Relaxed surfaces of HfNiGe (Pnma)

Miller indices refer to the conventional cell with roughly a = 6.5 Å, b = 3.8 Å, c = 7.3 Å. A slab's termination, or an adsorbate's site, needn't be the most stable one. Unless it was free, the lattice is the bulk crystal's, which may come from another functional.

A (210) slab with C added as an adsorbate (1 C, 12 Ge, 12 Hf and 12 Ni atoms), relaxed in RPBE with the first 18 atoms held:
37
Lattice="7.3971 0 0 0 10.2117 0 0 0 21.4399" pbc="T T F"
Ge 4.614 1.059 6.197
Ge 6.482 6.165 6.197
Hf 5.941 3.503 6.611
Hf 5.154 8.609 6.611
Ni 6.89 0.581 7.092
Ni 4.206 5.687 7.092
Ge 0.945 2.463 7.236
Ge 2.753 7.569 7.236
Ni 3.303 2.862 7.267
Ni 0.396 7.968 7.267
Hf 2.293 0.07 7.455
Hf 1.406 5.176 7.455
Ge 4.537 4.079 8.877
Ge 6.559 9.185 8.877
Hf 5.143 1.36 9.066
Hf 5.953 6.466 9.066
Ni 6.943 3.35 9.241
Ni 4.153 8.456 9.241
Ni 0.501 0.85 9.628
Ni 3.191 5.947 9.653
Hf 2.263 2.881 9.895
Hf 1.439 7.992 9.896
Ge 2.881 0.17 10.072
Ge 0.822 5.271 10.097
Ge 6.544 1.777 11.526
Hf 5.311 4.253 11.534
Ge 4.478 6.939 11.536
Hf 5.92 9.329 11.466
Ni 4.157 1.356 11.72
Ni 6.864 6.728 11.719
Ni 3.161 8.848 11.896
Ni 0.704 3.417 12.107
C 7.37 5.071 12.287
Hf 1.535 0.771 12.373
Hf 2.092 5.851 12.467
Ge 2.988 3.207 12.782
Ge 0.894 8.389 12.784

A (210) slab with C added as an adsorbate (1 C, 12 Ge, 12 Hf and 12 Ni atoms), relaxed in RPBE with the first 18 atoms held:
37
Lattice="7.3971 0 0 0 10.2117 0 0 0 21.4399" pbc="T T F"
Ge 4.614 1.059 6.197
Ge 6.482 6.165 6.197
Hf 5.941 3.503 6.611
Hf 5.154 8.609 6.611
Ni 6.89 0.581 7.092
Ni 4.206 5.687 7.092
Ge 0.945 2.463 7.236
Ge 2.753 7.569 7.236
Ni 3.303 2.862 7.267
Ni 0.396 7.968 7.267
Hf 2.293 0.07 7.455
Hf 1.406 5.176 7.455
Ge 4.537 4.079 8.877
Ge 6.559 9.185 8.877
Hf 5.143 1.36 9.066
Hf 5.953 6.466 9.066
Ni 6.943 3.35 9.241
Ni 4.153 8.456 9.241
Ni 0.461 0.894 9.665
Ni 3.281 6.011 9.795
Hf 2.255 2.861 9.894
Hf 1.415 8 9.853
Ge 2.877 0.138 10.065
Ge 0.835 5.261 10.1
Hf 5.098 4.023 11.493
Hf 6.052 9.178 11.451
Ni 4.117 1.314 11.69
Ni 7.143 6.667 11.713
Ge 6.494 1.652 11.779
Ni 0.497 3.569 11.827
Ge 4.748 6.749 11.838
Ni 3.164 8.534 11.767
C 0.778 8.407 12.02
Hf 1.466 0.41 12.366
Hf 2.286 5.733 12.369
Ge 2.757 3.049 12.748
Ge 1.762 8.169 13.818

A (210) slab (12 Ge, 12 Hf and 12 Ni atoms), relaxed in RPBE with the first 18 atoms held:
36
Lattice="7.3971 0 0 0 10.2117 0 0 0 21.4399" pbc="T T F"
Ge 4.614 1.059 6.197
Ge 6.482 6.165 6.197
Hf 5.941 3.503 6.611
Hf 5.154 8.609 6.611
Ni 6.89 0.581 7.092
Ni 4.206 5.687 7.092
Ge 0.945 2.463 7.236
Ge 2.753 7.569 7.236
Ni 3.303 2.862 7.267
Ni 0.396 7.968 7.267
Hf 2.293 0.07 7.455
Hf 1.406 5.176 7.455
Ge 4.537 4.079 8.877
Ge 6.559 9.185 8.877
Hf 5.143 1.36 9.066
Hf 5.953 6.466 9.066
Ni 6.943 3.35 9.241
Ni 4.153 8.456 9.241
Ni 0.454 0.887 9.702
Ni 3.245 5.993 9.702
Hf 2.255 2.879 9.873
Hf 1.444 7.984 9.873
Ge 2.86 0.16 10.062
Ge 0.838 5.266 10.062
Hf 5.105 4.168 11.484
Hf 5.994 9.274 11.486
Ni 4.096 1.375 11.672
Ge 6.453 1.776 11.706
Ni 7.003 6.484 11.672
Ge 4.645 6.883 11.703
Ni 0.507 3.66 11.847
Ni 3.193 8.767 11.847
Hf 1.458 0.737 12.329
Hf 2.243 5.844 12.327
Ge 2.786 3.182 12.741
Ge 0.917 8.288 12.743
